Relaxed structures: amorphous Ge21Sb13Te45S21

A learned potential made each cell by melting and quenching, and DFT then relaxed it at 0 K.

A cell of the glass, with its volume free (Ge20S20Sb12Te43), relaxed in r2SCAN+rVV10:
95
Lattice="14.5643 0 0 0 14.5643 0 0 0 14.5643" pbc="T T T"
Sb 4.098 10.077 0.059
Te 7.796 6.226 0.446
Ge 7.227 0.168 0.526
Te 1.976 11.951 0.465
Te 1.878 3.752 0.691
Ge 5.195 6.085 0.859
Te 12.211 12.034 1.051
Te 4.777 0.005 1.33
Ge 7.571 3.794 1.405
Te 12.593 5.268 1.396
Sb 0.664 6.213 1.413
Te 7.773 10.841 1.419
Sb 10.252 1.506 1.481
Te 0.089 2.191 2.096
Te 3.992 8.019 2.082
Ge 10.197 10.825 2.303
S 8.612 14.402 2.268
Te 5.184 3.976 2.409
S 9.314 3.448 2.72
S 10.921 8.783 2.663
Te 0.699 9.657 3.152
S 11.845 0.938 3.278
Ge 13.558 11.601 3.359
S 14.486 13.574 3.619
Ge 2.127 12.966 3.693
Te 2.521 1.113 3.871
Ge 7.146 10.117 3.861
Te 4.713 11.01 3.962
Sb 9.572 7.046 4.06
S 7.252 7.9 4.084
Te 1.018 5.736 4.177
Ge 10.389 12.174 4.424
Sb 13.64 7.814 4.666
Te 5.047 0.461 5.05
Ge 10.83 14.56 5.03
Te 11.773 4.289 5.231
S 12.296 11.179 5.167
Te 8.607 1.19 5.702
Te 8.323 11.46 5.783
Sb 13.871 2.555 5.861
Te 7.856 5.018 5.877
Te 3.687 7.83 6.269
Te 10.642 8.409 6.321
Te 1.949 12.05 6.482
Sb 4.777 12.351 6.529
Ge 9.784 3.356 6.634
S 3.226 3.745 6.941
S 14.276 8.61 6.906
Te 12.475 0.274 7.026
Ge 1.827 9.329 7.057
Sb 5.217 2.38 7.26
S 14.326 3.935 7.859
S 7.201 8.476 7.872
Ge 8.068 6.468 8.086
Te 1.553 0.452 8.273
Te 10.635 6.673 8.394
Ge 1.702 3.017 8.461
Ge 5.086 7.935 8.705
S 10.092 3.166 8.844
Sb 9.367 0.76 9.035
Te 11.735 11.441 8.98
Te 4.218 0.521 9.135
Te 7.671 12.256 9.236
S 6.798 5.114 9.346
Te 4.566 10.591 9.301
Te 1.924 9.753 9.656
Te 2.138 6.462 10.303
S 13.594 8.523 10.374
Te 7.039 1.547 10.559
Te 13.387 0.975 10.759
Ge 9.908 11.995 10.833
Te 2.181 3.672 10.942
S 12.952 5.4 10.955
Ge 12.695 10.392 11.144
Ge 6.714 13.592 11.249
S 9.423 6.744 11.293
Te 10.853 0.125 11.548
Sb 7.385 5.462 11.762
Te 6.183 8.1 11.931
Te 4.273 12.872 11.972
Ge 14.277 7.055 12.083
S 14.221 11.688 12.213
Ge 11.172 5.721 12.298
Ge 3.793 7.199 12.269
Sb 13.493 3.047 12.729
Te 10.737 10.029 12.793
Te 10.615 3.319 12.93
S 2.568 8.905 13.071
Te 3.966 0.707 13.346
Te 8.315 13.138 13.285
S 4.057 5.367 13.565
Te 11.757 7.389 14.239
S 7.64 2.267 14.281
Sb 14.275 10.352 14.25
Te 13.98 0.725 14.387

A cell of the glass, with its volume free (Ge21S21Sb14Te45), relaxed in r2SCAN+rVV10:
101
Lattice="14.7072 0 0 0 14.7072 0 0 0 14.7072" pbc="T T T"
Te 6.454 10.552 0.031
Sb 14.171 3.878 0.097
Ge 7.832 5.6 0.099
Te 9.181 7.876 0.18
S 2.174 6.487 0.377
S 12.448 2.165 0.578
S 5.862 6.172 1.007
Te 5.859 2.497 1.347
Te 12.898 6.136 1.292
Sb 3.302 1.212 1.392
Te 9.103 3.817 1.536
Ge 9.556 14.146 1.526
S 7.315 13.524 1.757
S 13.62 12.578 1.939
Ge 11.531 11.648 2.057
Te 1.238 9.494 2.224
S 2.758 3.401 2.435
Sb 5.069 8.916 2.393
Ge 0.548 3.421 2.557
Ge 6.636 0.575 2.926
S 0.043 1.143 2.953
Te 11.685 9.228 3.018
Ge 12.265 0.777 3.37
S 10.32 12.879 3.424
Te 7.671 9.215 3.603
Te 4.186 11.324 3.598
Ge 14.678 11.408 3.557
Te 8.506 5.557 3.654
Te 3.905 6.539 3.713
Te 14.434 5.52 4.112
Ge 1.547 7.612 4.086
Te 11.827 3.407 4.313
Te 4.545 14.623 4.31
Te 8.535 1.312 4.623
S 1.36 12.826 4.66
Ge 6.405 11.074 4.869
Ge 0.285 0.049 4.98
Ge 7.521 3.646 5.2
Te 12.905 10.429 5.171
Te 4.977 3.202 5.548
S 7.637 12.781 5.542
S 12.885 14.484 5.504
S 1.793 8.981 5.872
S 1.638 1.387 6.147
Te 11.984 6.951 6.289
Te 7.72 7.032 6.454
Sb 4.478 5.748 6.632
Sb 12.756 2.667 6.839
Sb 6.095 14.249 6.831
Te 9.808 10.499 7.101
Te 5.543 10.005 7.194
Te 1.837 4.975 7.346
Ge 9.953 7.976 7.518
Te 8.276 4.526 7.585
Te 4.12 12.322 7.677
Sb 0.471 8.137 7.767
Te 10.322 1.81 8.088
S 14.493 10.53 8.126
Te 12.663 5.171 8.276
Ge 1.485 1.01 8.398
Ge 7.751 10.677 8.674
S 0.442 13.752 8.801
Te 11.234 13.985 8.861
Te 3.899 0.699 9.313
Te 7.636 13.143 9.407
Te 5.192 5.028 9.491
Te 2.675 8.437 9.571
Ge 2.735 5.832 9.671
Te 14.61 2.586 9.837
Ge 13.526 0.173 9.863
S 7.033 1.866 9.987
Te 9.814 7.263 10.016
Ge 13.933 10.361 10.257
Te 7.607 8.88 10.593
S 11.84 11.216 10.608
S 13.517 8.215 10.761
Ge 5.059 2.62 10.988
Sb 8.866 3.09 11.079
Te 4.602 11.188 11.257
S 0.79 11.247 11.509
Te 1.214 5.146 11.639
Te 12.283 3.799 11.702
Ge 10.878 13.122 11.71
Te 7.189 5.127 12.327
Sb 2.837 13.983 12.272
Sb 6.88 12.37 12.425
S 4.311 7.205 12.475
Sb 11.899 9.006 12.51
Te 13.238 14.338 12.49
Sb 1.863 7.657 12.863
Te 9.214 1.232 13.219
Ge 11.76 1.795 13.189
Te 5.395 14.66 13.228
Te 2.093 1.762 13.558
Ge 14.384 11.577 13.6
Te 11.206 6.292 13.717
Sb 3.881 10.118 13.805
Sb 4.15 5.327 14.083
S 13.673 9.374 14.169
Te 10.256 11.947 14.506
Te 2.222 12.35 14.698

A cell of the glass, with its volume free (Ge21S21Sb12Te45), relaxed in r2SCAN+rVV10:
99
Lattice="14.7289 0 0 0 14.7289 0 0 0 14.7289" pbc="T T T"
Te 3.906 11.994 0.063
Te 4.163 3.704 0.371
Te 13.972 3.743 0.604
Ge 9.651 3.849 0.552
Sb 6.892 8.448 0.557
S 6.916 5.843 0.935
Te 7.426 11.739 1.033
Te 3.183 9.601 1.332
Te 13.931 11.306 1.367
Sb 10.228 11.439 1.428
S 9.163 8.408 1.546
Ge 12.934 13.757 1.475
Ge 14.578 6.041 1.615
Ge 1.822 2.125 1.76
Te 4.017 0.289 2.086
Te 7.993 1.622 2.123
Ge 5.502 2.413 2.224
S 10.803 13.779 2.165
Te 2.27 6.395 2.512
Ge 1.393 12.663 2.909
Te 14.56 0.303 3.072
Ge 7.073 5.698 3.14
Te 12.59 6.54 3.187
Ge 8.324 8.883 3.566
S 9.111 5.164 3.902
Te 7.309 11.27 3.853
S 6.441 7.684 3.991
Te 13.789 8.879 3.972
Te 5.376 4.035 4.299
Te 11.502 2.58 4.496
Sb 8.709 2.837 4.637
Te 3.874 13.181 4.616
Te 1.927 2.617 4.66
S 0.344 11.469 4.651
S 9.991 8.253 4.833
Sb 2.459 5.296 5.16
Te 11.436 11.388 5.381
S 2.561 8.504 5.7
Ge 5.519 0.387 5.791
Sb 11.925 0.097 5.878
Ge 0.364 8.257 6.205
Te 14.61 5.691 6.437
Te 9.159 14.664 6.545
Ge 1.099 11.986 6.665
S 0.357 14.078 6.837
Sb 8.715 7.855 6.947
Te 7.494 10.524 6.947
Ge 9.556 12.136 7.024
Te 3.627 11.918 7.186
Te 3.629 1.539 7.395
Sb 4.294 8.586 7.486
Ge 12.068 10.214 7.616
S 6.264 13.693 7.572
Te 6.703 3.198 7.979
Te 11.369 7.716 7.977
S 12.326 0.776 8.27
Te 14.672 10.08 8.25
Te 9.222 4.321 8.582
S 4.006 6.364 8.749
Ge 14.25 14.552 8.876
Ge 4.925 14.698 9.072
Te 13.051 4.227 9.244
Sb 1.077 4.781 9.32
Te 10.827 11.747 9.32
S 3.244 9.594 9.465
S 7.566 8.129 9.606
S 1.059 1.325 9.66
S 0.732 7.076 10.195
Te 6.582 1.728 10.34
Ge 2.917 7.519 10.335
Te 14.13 12.469 10.401
Sb 8.107 5.922 10.69
Te 10.11 0.164 10.903
Te 7.17 11.803 10.918
Te 4.154 3.058 11.107
Te 3.504 13.521 11.068
Te 10.764 6.801 11.348
Sb 8.879 9.453 11.401
Te 12.672 2.827 11.643
Ge 0.509 2.102 11.705
S 1.497 4.096 11.829
Sb 4.292 10.973 12.164
S 1.801 10.075 12.293
Ge 8.92 13.082 12.346
Te 3.802 6.912 12.722
S 7.336 8.151 12.891
Ge 9.337 1.392 13.091
Ge 13.47 5.226 13.093
Te 7.907 3.526 13.208
Te 10.67 11.338 13.309
Sb 4.292 1.417 13.399
Te 14.548 12.095 13.366
Te 1.524 0.671 13.678
Te 12.903 14.387 13.668
Ge 2.122 8.555 13.885
S 8.025 14.444 13.881
Te 10.991 6.123 14.045
Te 14.382 7.878 14.434
S 10.96 1.991 14.485

A cell of the glass, with its volume free (Ge21S21Sb14Te45), relaxed in r2SCAN+rVV10:
101
Lattice="14.9288 0 0 0 14.9288 0 0 0 14.9288" pbc="T T T"
Te 0.158 12.981 0.054
Te 1.941 3.698 0.517
S 12.164 10.842 0.573
Te 9.382 4.947 0.718
Sb 4.059 7.986 0.703
Ge 0.902 6.106 0.866
S 3.268 11.393 0.904
Te 9.526 13 0.938
Ge 6.985 13.091 0.95
Te 13.241 5.956 1.099
S 9.443 9.119 1.092
Ge 9.981 0.615 1.391
Ge 6.28 0.464 1.576
Te 14.785 2.189 1.572
S 3.996 0.432 1.728
Ge 8.904 7.186 1.992
Te 12.391 14.709 2.049
Sb 6.193 4.653 2.113
S 6.639 11.279 2.279
Te 0.137 10.084 2.447
Ge 4.537 11.688 2.75
Te 6.508 7.378 2.946
Ge 8.209 0.974 3.176
Te 2.039 6.339 3.237
Sb 12.689 8.721 3.244
Ge 9.962 4.531 3.254
Ge 3.795 13.941 3.459
S 11.76 3.33 3.639
Sb 13.849 4.668 3.557
S 10.103 6.668 3.883
Te 1.326 13.315 4.027
Ge 1.533 8.754 4.139
S 4.866 4.587 4.227
Te 8.85 13.665 4.414
Sb 3.377 2.654 4.537
Te 4.001 9.79 4.515
Te 12.115 11.113 4.642
Te 8.121 3.188 4.773
Te 9.566 10.242 5.143
Te 4.926 0.348 5.372
Te 13.398 7.006 5.361
Te 13.755 1.275 5.471
Te 1.365 0.461 5.93
Te 10.076 1.825 6.595
Te 0.819 9.077 6.621
S 6.237 12.113 6.564
Sb 2.732 11.283 6.736
Sb 12.391 14.088 6.797
Ge 7.941 13.606 6.966
Te 7.686 5.271 7.195
Te 3.65 3.116 7.34
Te 2.727 5.74 7.311
Ge 9.618 10.472 7.702
Te 14.4 12.531 7.834
S 6.967 0.405 8.063
S 14.881 3.267 8.243
Ge 9.31 3.671 8.282
S 3.98 9.954 8.416
S 9.481 12.648 8.392
Te 11.417 5.157 8.504
Te 7.587 9.025 8.457
Ge 5.917 11.05 8.515
S 11.5 9.623 8.552
S 3.132 13.623 8.83
Te 11.661 0.853 9.04
Ge 0.998 5.05 9.16
Ge 12.93 3.209 9.363
Sb 0.926 14.614 9.351
Te 5.512 6.188 9.594
Te 14.224 6.943 9.772
S 9.153 2.78 10.324
S 6.249 12.311 10.297
Sb 7.783 0.699 10.375
Sb 9.667 7.42 10.514
Sb 11.613 11.212 10.554
Te 5.446 2.153 10.81
Ge 4.345 13.537 10.799
S 0.004 13.042 11.027
Te 2.198 4.522 11.447
Te 3.487 6.95 11.375
S 13.451 3.188 11.55
Te 7.496 6.016 11.562
Te 13.651 9.868 12.067
Te 2.925 11.443 12.123
Sb 13.789 5.562 12.224
Te 9.518 9.941 12.172
Te 2.099 0.979 12.281
Te 10.962 5.924 12.583
Te 11.494 13.618 12.745
Ge 4.791 0.438 12.788
Ge 1.34 13.488 12.751
Ge 13.072 11.867 13.746
S 6.356 12.536 13.778
S 5.451 9.085 13.89
Te 1.509 7.952 14.118
Ge 4.662 11.141 14.072
Te 10.547 2.076 14.229
Sb 11.295 8.831 14.269
Sb 13.144 0.787 14.442
Te 6.549 2.04 14.52
Te 4.826 5.452 14.679

A cell of the glass, with its volume free (Ge21S21Sb12Te45), relaxed in r2SCAN+rVV10:
99
Lattice="14.7967 0 0 0 14.7967 0 0 0 14.7967" pbc="T T T"
Te 8.345 2.583 0.245
Te 1.377 0.981 0.642
Te 11.345 11.738 0.918
Sb 0.425 13.116 1.023
Ge 5.872 2.688 1.138
Te 2.198 6.944 1.153
Sb 11.913 1.47 1.346
Te 6.487 9.26 1.34
Te 3.421 11.258 1.453
S 4.828 0.9 1.954
Te 8.313 7.192 1.962
Te 13.903 6.026 2.144
Ge 13.744 8.655 2.071
Te 12.729 13.703 2.401
Te 9.053 0.035 2.63
Ge 2.436 9.091 2.635
Te 11.531 9.78 2.888
Ge 0.853 1.685 3.14
Te 11.333 5.342 3.102
Te 5.969 4.256 3.192
S 13.557 2.265 3.408
S 2.206 3.404 3.375
S 0.444 9.642 3.485
Ge 5.645 9.754 3.726
Te 5.224 12.32 3.901
Sb 4.292 2.13 4.116
Te 8.991 12.443 4.064
S 3.799 8.616 4.372
Te 1.393 14.295 4.477
Sb 8.57 1.762 4.87
S 6.615 0.389 5.278
Te 7.672 9.316 5.311
Sb 12.463 5.151 5.696
S 1.243 6.453 5.763
Te 12.43 7.988 5.868
Sb 13.811 0.127 5.95
Ge 10.305 13.244 6.149
S 4.296 4.519 6.22
Te 12.796 12.29 6.191
Te 8.398 6.321 6.337
S 10.287 0.677 6.37
Te 4.778 12.162 6.642
Ge 14.777 7.916 6.967
Te 1.367 10.123 7.019
Te 10.261 4.43 7.306
Ge 2.715 5.701 7.269
Ge 7.061 10.93 7.254
Ge 6.611 0.459 7.653
S 7.249 2.802 7.674
S 0.285 0.38 8.046
Te 3.923 1.144 7.989
Ge 5.167 3.426 8.075
Te 9.122 12.213 8.241
Te 4.249 7.448 8.474
Ge 8.297 7.364 8.776
S 1.771 4.424 8.868
S 14.091 7.024 8.911
Te 12.601 2.995 9.182
Ge 0.724 11.422 9.213
Te 10.797 7.815 9.407
Ge 14.364 13.619 9.437
Te 6.863 9.503 9.469
Sb 12.05 10.873 9.615
Te 3.18 11.92 9.814
S 12.184 13.412 9.884
Ge 0.939 6.108 10.119
Sb 5.023 5.139 10.214
Te 7.841 5.397 10.435
S 14.286 10.268 10.65
S 5.943 13.673 10.742
Te 8.835 1.155 10.9
Sb 3.525 14.539 10.928
Te 2.668 7.825 11.056
Sb 11.661 1.321 11.324
Sb 12.012 5.019 11.268
Ge 3.448 2.767 11.42
Te 0.372 0.138 11.589
Ge 10.452 8.585 11.905
S 11.058 10.755 11.864
S 5.712 2.675 12.087
Te 14.697 5.138 12.236
Te 5.1 10.187 12.689
Ge 5.543 12.802 12.747
Te 8.081 8.799 12.859
S 11.479 3.273 12.969
Te 14.336 12.769 13.18
Ge 8.621 0.49 13.404
S 3.683 13.846 13.383
S 2.753 3.594 13.46
Te 11.495 7.018 13.638
Ge 1.404 8.047 13.637
Te 2.506 10.531 13.643
Ge 4.942 3.765 13.926
Te 5.379 6.278 13.869
Te 11.023 14.474 13.91
Sb 8.288 6.22 14.036
Te 13.946 2.318 14.305
Te 7.527 13.089 14.323
Te 14.08 9.533 14.401

A cell of the glass, with its volume free (Ge21S21Sb14Te45), relaxed in r2SCAN+rVV10:
101
Lattice="14.7219 0 0 0 14.7219 0 0 0 14.7219" pbc="T T T"
Te 10.512 4.993 0.121
Ge 8.815 13.79 0.139
Te 2.938 11.896 0.328
Te 0.061 3.919 0.522
Te 13.811 13.061 0.488
Te 5.017 8.541 0.671
Te 0.51 10.702 0.833
S 10.255 12.182 0.755
Sb 0.973 6.509 0.896
Te 6.525 12.769 0.857
Te 3.814 0.977 0.995
Ge 11.09 8.067 1.163
Te 9.376 1.264 1.391
Te 6.678 6.513 1.929
Te 3.293 5.147 2.543
S 13.826 6.922 2.508
Sb 8.923 11.048 2.478
Sb 2.632 13.604 2.586
Sb 12.907 4.648 2.863
Sb 1.773 2.75 2.96
S 13.713 0.958 3.108
Sb 5.524 1.865 3.055
Sb 12.762 13.333 3.146
Te 11.415 9.943 3.242
Ge 6.433 13.982 3.196
Te 8.559 4.34 3.266
Ge 9.64 6.895 3.374
Te 2.609 9.171 3.419
Te 4.666 12.402 4.222
Te 8.756 13.309 4.414
Te 5.17 8.575 4.511
Te 0.244 12.567 4.786
Ge 4.108 6.224 4.889
Te 3.513 1.522 4.976
Te 0.059 4.032 5.003
Te 11.673 6.357 5.114
Sb 13.851 1.362 5.524
Ge 7.552 5.19 5.507
Te 8.114 7.722 5.55
Te 11.093 2.001 5.793
Ge 1.743 8.67 5.775
S 14.23 8.753 5.772
S 5.387 4.766 6.033
S 2.28 6.494 6.224
Te 7.734 11.346 6.197
Ge 13.807 10.862 6.394
Te 11.24 11.091 6.701
Te 6.468 0.86 7.086
S 8.504 4.024 7.151
S 2.784 10.109 7.184
Sb 10.86 4.805 7.485
Sb 5.662 12.953 7.561
Te 1.898 14.332 7.787
Ge 11.063 1.008 8.246
S 6.454 9.459 8.239
S 12.973 14.494 8.311
Te 14.039 6.599 8.444
S 9.642 14.015 8.445
S 14.521 2.878 8.606
S 3.384 3.03 8.594
S 14.28 11.156 8.57
Te 9.934 7.365 8.713
Ge 7.035 7.075 8.771
Ge 11.537 12.79 8.753
Ge 1.685 10.681 9.064
Ge 1.651 1.744 9.223
Te 3.826 7.001 9.166
Ge 7.408 1.585 9.678
Te 3.087 12.788 9.762
S 6.828 12.777 9.767
S 6.75 3.888 9.95
Ge 0.285 4.707 9.875
Ge 2.782 4.733 9.911
Te 10.628 2.798 10.036
Ge 6.823 10.568 10.127
Sb 13.523 8.399 10.611
Te 9.393 10.514 10.7
S 5.271 1.019 10.932
S 7.137 7.337 11.119
Te 10.529 6.354 11.253
Te 1.406 9.313 11.255
Sb 13.703 0.927 11.353
S 1.47 1.461 11.421
Ge 4.966 7.676 11.435
Te 11.933 12.282 11.373
Ge 5.482 3.186 11.587
Te 14.564 12.995 11.671
S 14.08 4.397 11.844
Te 4.855 10.276 11.81
S 3.491 4.164 11.975
Te 8.761 14.369 12.319
Ge 10.268 8.735 12.417
Te 13.694 6.683 12.917
Ge 6.141 0.253 13.046
Sb 10.017 2.254 13.441
Te 4.118 6.581 13.662
Te 12.471 9.451 13.683
Te 6.535 2.909 13.945
Te 12.647 1.285 14
Sb 7.945 5.928 14.154
Te 8.671 8.757 14.481
